Relaxed point defects in MgCd5Sn6As12 (C2)

Each is one defect in a periodic cell, named by the atoms that it adds and removes. Nearby atoms may have rearranged, and its site needn't be the most stable one. Unless it was free, the lattice is the bulk crystal's, which may come from another functional.

Mg in place of one As atom (As23Cd10Mg3Sn12, charge -3), loosely relaxed in r2SCAN:
48
Lattice="7.7563 6.0076 5.8174 -7.7563 6.0076 -5.8174 -3.8769 0 11.6348" pbc="T T T"
As -3.989 7.461 -2.864
Sn -5.887 5.914 -1.837
Cd -2.929 8.946 -0.917
As -4.622 4.302 -0.237
Sn -0.304 5.762 0.114
As -2.129 1.752 0.657
As -2.015 7.49 1.126
Cd -4.051 5.843 1.817
As 0.863 10.532 1.932
As 0.971 4.54 2.088
Cd -1.009 2.855 2.765
As -5.883 7.451 2.922
Sn -1.01 9 2.994
As 4.066 7.673 3.087
As -2.976 4.433 3.86
Sn -7.809 5.971 3.916
Cd 2.08 6.137 3.912
As -2.927 10.496 3.966
As -0.059 1.477 4.859
Sn -4.893 2.918 4.879
As -0.005 7.521 4.93
Cd -4.881 8.96 4.866
Sn -1.955 5.958 5.75
As -6.878 4.385 5.791
Mg -1.95 11.992 5.847
As 2.932 4.533 5.897
Mg 7.539 6.085 5.905
As -3.953 1.355 6.771
Sn 0.983 2.981 6.767
Cd 1.129 9.118 6.821
As -3.925 7.395 6.911
As -1.087 4.385 7.724
Sn 4.035 6.075 7.764
As -0.969 10.519 7.757
Cd -6.048 5.704 7.932
As 1.946 7.432 8.747
Cd -3.166 2.86 8.828
Sn -2.945 9.084 8.759
Mg -3.322 5.686 8.974
Cd -0.054 5.969 9.696
As -4.912 10.543 9.707
Sn -5.693 3.767 10.071
As -2.133 7.428 10.67
As -2.002 1.394 10.755
As 0.877 4.406 11.669
Sn -1.087 2.96 12.67
Cd -1.057 8.845 12.724
Sn 1.772 5.99 13.573

Mg in place of one As atom (As23Cd10Mg3Sn12, charge +2, atomic moments summing to 0.6 μB), relaxed in r2SCAN:
48
Lattice="7.7563 6.0076 5.8174 -7.7563 6.0076 -5.8174 -3.8769 0 11.6348" pbc="T T T"
Mg -8.533 5.918 -2.914
Sn -5.738 5.941 -2.078
Sn -2.84 3.035 -1.002
Cd -2.886 8.973 -0.883
As -4.802 4.499 -0.079
Sn -0.029 5.955 -0.01
As -1.956 1.419 1.025
As -1.936 7.414 0.984
As 0.995 4.485 1.904
Cd -3.911 5.969 1.965
Sn -0.711 8.981 2.707
As -5.817 7.508 2.937
Cd -0.905 3.026 3.019
As 3.88 7.454 3.008
As -2.798 10.471 3.799
As -2.907 4.488 3.91
Sn -7.738 5.992 3.871
Cd 1.848 5.98 3.914
As -0.041 7.549 4.82
Sn -4.823 2.989 4.874
Cd -4.821 9.013 4.891
As 0.087 1.399 4.966
As -6.733 4.546 5.816
As 2.882 4.468 5.826
Sn -1.933 6.024 5.791
Mg -2 11.977 5.872
Cd 1.004 9.009 6.75
As -3.909 1.459 6.783
As -3.823 7.513 6.817
Sn 0.961 3.029 6.87
As -0.982 4.536 7.742
Sn 3.772 5.954 7.774
Cd -5.794 6.056 7.786
As -0.942 10.531 7.758
Cd -2.845 2.93 8.709
As -7.738 7.555 8.736
Sn -2.862 9.031 8.708
As 1.939 7.54 8.752
As -4.874 10.446 9.61
As -4.779 4.476 9.66
Cd -0.057 6.072 9.693
As -1.868 1.473 10.713
As -2.025 7.543 10.698
Mg -3.998 0.177 11.246
As 0.956 4.533 11.593
Cd -0.692 8.816 12.517
Sn -0.931 3.016 12.608
Sn 1.908 5.983 13.54

Cd in place of one As atom (As23Cd11Mg2Sn12, charge -1), relaxed in r2SCAN:
48
Lattice="7.7563 6.0076 5.8174 -7.7563 6.0076 -5.8174 -3.8769 0 11.6348" pbc="T T T"
As -4.014 7.491 -2.956
Sn -5.921 6.008 -1.893
Cd -2.777 8.981 -1.223
Sn -2.918 3.031 -0.885
As -4.878 4.52 0.012
Sn -0.116 6.066 -0.043
Mg -0.076 0.076 0.078
As -2.029 7.618 0.984
As -1.93 1.59 1.061
As 0.899 4.561 1.847
Cd -3.952 6.057 1.988
As 0.875 10.55 1.973
As -5.941 7.522 2.938
Cd -0.942 3.041 3.014
Sn -0.985 8.994 2.997
Cd 2.06 6.041 3.626
As -2.939 4.551 3.936
Sn -7.765 5.985 3.928
As -2.832 10.528 4.01
Cd -4.859 9.041 4.811
As -0.107 1.424 4.935
Sn -4.866 3.023 4.881
As 0.051 7.396 4.85
Cd 2.916 4.569 5.693
As -6.802 4.5 5.844
Sn -1.954 6.003 5.876
Mg -1.969 11.972 5.931
As -3.893 1.493 6.781
Sn 0.962 2.992 6.763
As -3.882 7.551 6.807
Cd 0.975 8.946 6.818
Cd -5.851 6.041 7.747
As -1.011 4.473 7.776
Sn 3.953 5.955 7.814
As -0.954 10.501 7.811
Sn -2.904 9.033 8.731
Cd -2.959 2.991 8.763
As 2.015 7.495 8.792
As -4.919 4.536 9.7
Cd -0.018 6.034 9.678
As -4.777 10.622 9.687
As -1.968 1.454 10.713
As -2.011 7.523 10.674
As 0.938 4.533 11.677
Sn -1.038 3.043 12.571
Cd -1.053 9.088 12.584
Sn 1.912 6.062 13.574
As 0.074 7.668 14.52

Cd in place of one Sn atom (As24Cd11Mg2Sn11, charge -2), relaxed in r2SCAN:
48
Lattice="7.7563 6.0076 5.8174 -7.7563 6.0076 -5.8174 -3.8769 0 11.6348" pbc="T T T"
Mg -7.732 6.001 -5.785
As -3.892 7.546 -2.915
Sn -5.811 5.99 -2.014
Sn -2.927 2.983 -0.962
Cd -2.857 8.966 -0.944
As -4.871 4.49 -0.05
Sn -0.069 6.007 -0.025
As -1.969 1.455 0.948
As -1.886 7.504 0.988
As 0.957 4.513 1.903
Cd -3.841 6.011 1.866
As 0.947 10.554 1.936
Cd -0.97 2.966 2.91
As -5.809 7.507 2.918
As 3.873 7.496 2.916
Cd -0.953 9.028 2.911
As -2.895 4.529 3.898
Sn -7.75 6.01 3.854
Cd 1.902 5.991 3.935
As -2.866 10.557 3.872
Sn -4.819 3.009 4.845
As -0.026 7.509 4.836
Cd -4.793 9.088 4.831
As 0.026 1.453 4.884
As -6.766 4.497 5.773
Sn -1.865 6.014 5.822
As 2.941 4.486 5.865
As -3.903 1.487 6.778
Sn 0.991 2.983 6.785
As -3.829 7.507 6.785
Cd 0.926 8.982 6.758
Cd -5.819 6.027 7.739
As -1.004 10.563 7.738
As -0.953 4.469 7.751
Sn 3.863 5.988 7.826
Cd -2.903 2.97 8.729
As 1.949 7.549 8.736
Sn -2.898 9.012 8.726
As -4.865 4.476 9.684
Cd 0.002 6.017 9.697
As -4.806 10.538 9.701
As -1.925 1.475 10.689
As -1.973 7.503 10.67
Mg 5.76 6.017 11.599
As 0.952 4.5 11.672
Sn -0.996 3.004 12.605
Cd -1 9.071 12.619
Sn 1.929 6.002 13.59

Sn in place of one Cd atom (As24Cd9Mg2Sn13, charge +2), relaxed in r2SCAN:
48
Lattice="7.7563 6.0076 5.8174 -7.7563 6.0076 -5.8174 -3.8769 0 11.6348" pbc="T T T"
As -3.894 7.526 -2.901
Sn -5.834 5.942 -1.945
Sn -2.966 2.969 -0.969
Cd -2.845 9.05 -0.933
As -4.849 4.492 -0.013
Mg -9.669 6.002 -0.005
As -1.955 1.489 0.939
As -1.92 7.499 0.995
As 0.965 4.472 1.895
Cd -3.884 5.998 1.937
As 0.914 10.541 1.93
Cd -0.968 2.955 2.902
As -5.831 7.514 2.894
As 3.876 7.487 2.915
Sn -0.979 9.005 2.921
As -2.9 4.499 3.881
Cd 1.893 5.993 3.873
Sn -7.778 6.069 3.855
As -2.867 10.541 3.873
Cd -4.86 9.065 4.787
As 0.043 1.469 4.857
Sn -4.785 2.977 4.86
As -0.047 7.516 4.867
As -6.788 4.497 5.803
As 2.905 4.506 5.829
Sn -1.927 5.953 5.81
Mg 7.728 6.022 5.822
As -3.873 1.451 6.766
Sn 0.984 2.992 6.766
As -3.858 7.538 6.783
Cd 0.95 9.015 6.802
As -0.938 4.494 7.738
Sn -5.819 6.016 7.757
Sn 3.875 6.007 7.753
As -0.988 10.534 7.784
Cd -2.87 2.964 8.669
As 1.968 7.532 8.742
Sn -2.915 9.045 8.781
As -4.844 4.492 9.708
Cd 0.022 6.017 9.673
As -4.824 10.562 9.69
As -1.958 1.488 10.697
As -1.926 7.522 10.656
As 0.975 4.532 11.647
Sn -3.854 6.055 11.647
Sn -0.956 3.027 12.543
Cd -1.022 9.012 12.663
Sn 1.936 6.014 13.572

Sn in place of one Mg atom (As60Cd25Mg4Sn31, charge +2), relaxed in r2SCAN:
120
Lattice="11.6331 -6.0076 -5.8174 -5.8179 -6.0076 -11.6348 3.8769 12.0151 -11.6348" pbc="T T T"
As 6.809 -1.482 -25.201
As 9.694 1.484 -24.177
Sn 4.871 2.985 -24.234
As 2.94 4.504 -23.291
Mg 7.742 0.001 -23.249
As 5.843 -4.496 -22.293
As 5.795 1.471 -22.318
Cd 1.016 2.973 -22.345
Sn 10.654 3.025 -22.272
As 8.706 4.506 -21.352
As 8.689 -1.467 -21.315
Sn 3.863 -0.003 -21.33
As -0.97 4.493 -21.309
Sn 6.777 -2.986 -20.362
As 11.607 1.505 -20.369
Cd 6.776 2.974 -20.353
As 1.95 1.511 -20.35
As 4.847 -7.473 -19.379
As 4.867 -1.467 -19.404
Cd -0.004 -0.013 -19.4
Sn 9.685 0.002 -19.385
As 4.838 4.508 -19.365
Sn 0.005 6.074 -19.368
As 7.722 -4.489 -18.432
Cd 2.919 -2.977 -18.434
As -1.956 1.511 -18.435
As 7.755 1.471 -18.395
Sn 2.912 3.007 -18.422
Cd 12.548 2.969 -18.375
As 10.657 -1.51 -17.481
Mg 5.8 0.004 -17.455
As 0.949 4.494 -17.509
Sn 5.804 -5.971 -17.446
As 0.955 -1.501 -17.427
As 10.618 4.5 -17.441
Sn 5.809 6.007 -17.444
As 3.852 -10.498 -16.48
As 3.88 -4.486 -16.471
Sn -0.979 -3.003 -16.503
Cd 8.687 -2.979 -16.474
As 3.852 1.477 -16.517
Cd -1.004 3.023 -16.465
Sn 8.693 2.985 -16.48
As 3.884 7.519 -16.461
As 6.778 -7.474 -15.52
Cd 1.915 -5.987 -15.509
As -2.895 -1.497 -15.537
As 6.74 -1.466 -15.507
Sn 1.929 0.003 -15.512
Cd 11.6 -0.019 -15.509
As 6.774 4.497 -15.533
Sn 11.608 5.939 -15.506
Cd 1.919 5.993 -15.524
As 9.747 7.523 -14.561
Cd 4.892 -8.993 -14.476
As -0.061 -4.48 -14.533
As 9.708 -4.492 -14.545
Sn 4.84 -2.988 -14.543
As 0.017 1.513 -14.543
As 9.656 1.507 -14.547
Cd 4.837 2.963 -14.545
Sn 14.48 2.968 -14.545
Sn 4.902 8.982 -14.536
As 2.892 -7.508 -13.566
Sn -1.918 -6.063 -13.592
As 2.93 -1.468 -13.586
Cd -1.945 0.019 -13.576
Sn 7.738 0.002 -13.579
As 2.89 4.489 -13.568
Cd 7.787 5.988 -13.595
As 2.898 10.5 -13.592
Cd 7.768 -5.985 -13.541
As -3.861 -4.484 -12.613
As 5.784 -4.497 -12.614
Cd 0.99 -2.979 -12.609
Sn 10.656 -2.982 -12.624
As 5.817 1.473 -12.575
Sn 0.958 3.002 -12.601
Cd 10.657 3.004 -12.604
As 5.802 7.475 -12.611
As 8.723 -1.499 -11.666
As 8.732 -7.515 -11.575
Sn 3.877 -6.005 -11.643
As -0.994 -1.508 -11.621
Mg 3.865 0.006 -11.638
Sn 13.563 0.001 -11.641
As 8.709 4.502 -11.609
Sn 3.874 5.968 -11.643
As 1.965 -4.497 -10.667
Cd 6.75 -2.967 -10.676
As 1.91 1.471 -10.704
Sn 6.775 2.997 -10.675
As 1.956 7.474 -10.664
Sn -2.923 -2.96 -10.61
Cd 0.022 -5.999 -9.688
Sn 9.685 -5.936 -9.712
As 4.809 -1.466 -9.688
Sn -0.015 0.008 -9.699
Cd 9.676 0.026 -9.72
As 4.842 4.485 -9.717
Cd 12.556 -2.974 -8.801
As -1.949 -4.487 -8.729
As 7.753 -4.489 -8.725
Sn 2.907 -2.993 -8.734
As 7.726 1.519 -8.731
Cd 2.902 2.954 -8.733
Cd 5.786 -5.999 -7.765
As 0.997 -1.469 -7.784
Sn 5.822 0.002 -7.768
As 0.974 4.499 -7.743
As 3.833 -4.496 -6.797
Cd -0.933 -2.969 -6.785
Sn 8.735 -2.965 -6.846
As 3.893 1.464 -6.759
Sn 11.633 -6.005 -5.818
As 6.803 -1.506 -5.84
Mg 1.936 0.002 -5.843
Cd 4.84 -2.999 -4.864
As -0.008 1.485 -4.907
As 2.877 -1.479 -3.892

Mg in place of one Sn atom (As60Cd25Mg6Sn29, charge -2), relaxed in r2SCAN:
120
Lattice="11.6331 -6.0076 -5.8174 -5.8179 -6.0076 -11.6348 3.8769 12.0151 -11.6348" pbc="T T T"
As 6.831 -1.484 -25.217
As 9.716 1.466 -24.208
Sn 4.858 3.008 -24.233
Mg 7.766 -0.002 -23.266
As 2.929 4.509 -23.284
As 5.858 -4.511 -22.286
As 5.813 1.473 -22.327
Cd 0.962 3.019 -22.297
Sn 10.681 3.013 -22.316
As 8.736 4.494 -21.361
As 8.698 -1.475 -21.317
Sn 3.889 -0.008 -21.323
As -0.998 4.528 -21.326
As 1.977 1.509 -20.354
As 11.603 1.506 -20.372
Sn -2.894 2.99 -20.363
Cd 6.802 2.972 -20.351
Sn 6.81 -3.021 -20.342
As 4.858 -7.514 -19.366
As 4.89 -1.485 -19.399
Cd 0.014 -0.003 -19.384
Sn 9.714 -0.023 -19.376
As 4.853 4.504 -19.37
Sn 0.02 6.021 -19.413
Cd 9.723 5.982 -19.394
As 7.768 -4.51 -18.414
Cd 2.929 -2.99 -18.412
As -1.966 1.493 -18.421
As 7.782 1.463 -18.384
Sn 2.924 3.006 -18.412
Cd 12.637 2.996 -18.432
As 10.675 -1.553 -17.486
As 0.972 4.5 -17.493
Sn 5.845 -6.015 -17.44
As 0.962 -1.508 -17.41
Mg 5.812 0.006 -17.45
As 10.676 4.481 -17.414
Sn 5.832 6.003 -17.444
As 3.87 -10.54 -16.512
As 3.918 -4.51 -16.469
Sn -0.979 -3.027 -16.495
As 3.856 1.466 -16.507
Cd -0.977 3.004 -16.463
Sn 8.732 2.989 -16.471
As 3.902 7.499 -16.482
Cd 8.708 -3.022 -16.386
As 6.817 -7.528 -15.535
Cd 1.945 -6.019 -15.519
As -2.902 -1.511 -15.546
As 6.739 -1.458 -15.499
Sn 1.928 -0.007 -15.482
Cd 11.636 -0.049 -15.521
As 6.791 4.482 -15.527
Cd 1.934 6.008 -15.522
Sn 11.644 6.003 -15.505
As -0.02 -4.519 -14.557
Sn 4.855 9.006 -14.557
Cd 4.874 -9.032 -14.546
As 9.774 -4.529 -14.544
Sn 4.838 -2.991 -14.527
As 0.025 1.512 -14.52
As 9.689 1.49 -14.546
Cd 4.837 2.967 -14.531
As 9.728 7.513 -14.534
Sn -1.939 -6.016 -13.577
Cd 7.798 -5.942 -13.61
As 2.921 -1.49 -13.556
Sn 7.761 -0.003 -13.565
As 2.9 4.515 -13.57
Cd 7.763 5.999 -13.572
As 2.938 10.526 -13.601
As 2.92 -7.516 -13.544
Cd -1.899 -0.078 -13.543
As -3.885 -4.569 -12.581
As 5.787 -4.515 -12.611
Cd 0.895 -2.961 -12.592
Sn 10.606 -3.028 -12.641
As 5.838 1.468 -12.57
Sn 1.034 2.964 -12.557
Cd 10.695 3.005 -12.606
As 5.798 7.512 -12.614
As 8.732 -7.514 -11.642
Sn 3.859 -5.987 -11.616
As 8.734 -1.485 -11.636
Mg 3.856 0.037 -11.616
As 8.725 4.493 -11.602
Sn 3.89 5.99 -11.643
Mg 3.865 11.995 -11.646
As -0.981 -1.476 -11.548
Sn -2.875 -2.994 -10.735
Cd 6.762 -2.982 -10.662
As 1.902 1.421 -10.713
Sn 6.78 2.997 -10.659
As 1.97 7.49 -10.655
As 1.964 -4.47 -10.643
Cd 0 -5.972 -9.684
Sn 9.712 -6.014 -9.722
As 4.804 -1.493 -9.684
Mg 0.018 -0.007 -9.68
Cd 9.692 0.015 -9.678
As 4.858 4.506 -9.707
Cd 2.893 2.919 -8.818
As -1.968 -4.464 -8.736
As 7.795 -4.511 -8.734
Sn 2.878 -2.979 -8.66
As 7.721 1.513 -8.711
As 1.029 -1.439 -7.791
Sn 5.791 -0.006 -7.769
As 0.962 4.454 -7.743
As 3.886 -4.542 -6.797
Sn 8.735 -3.009 -6.797
Cd -0.861 -2.944 -6.818
As 3.868 1.474 -6.77
As 6.796 -1.511 -5.857
Mg 1.917 -0.046 -5.838
Sn 1.929 5.968 -5.843
Cd 4.83 -3.002 -4.851
As -0.014 1.485 -4.9
As 2.888 -1.48 -3.869
Cd 0.977 2.954 -2.922
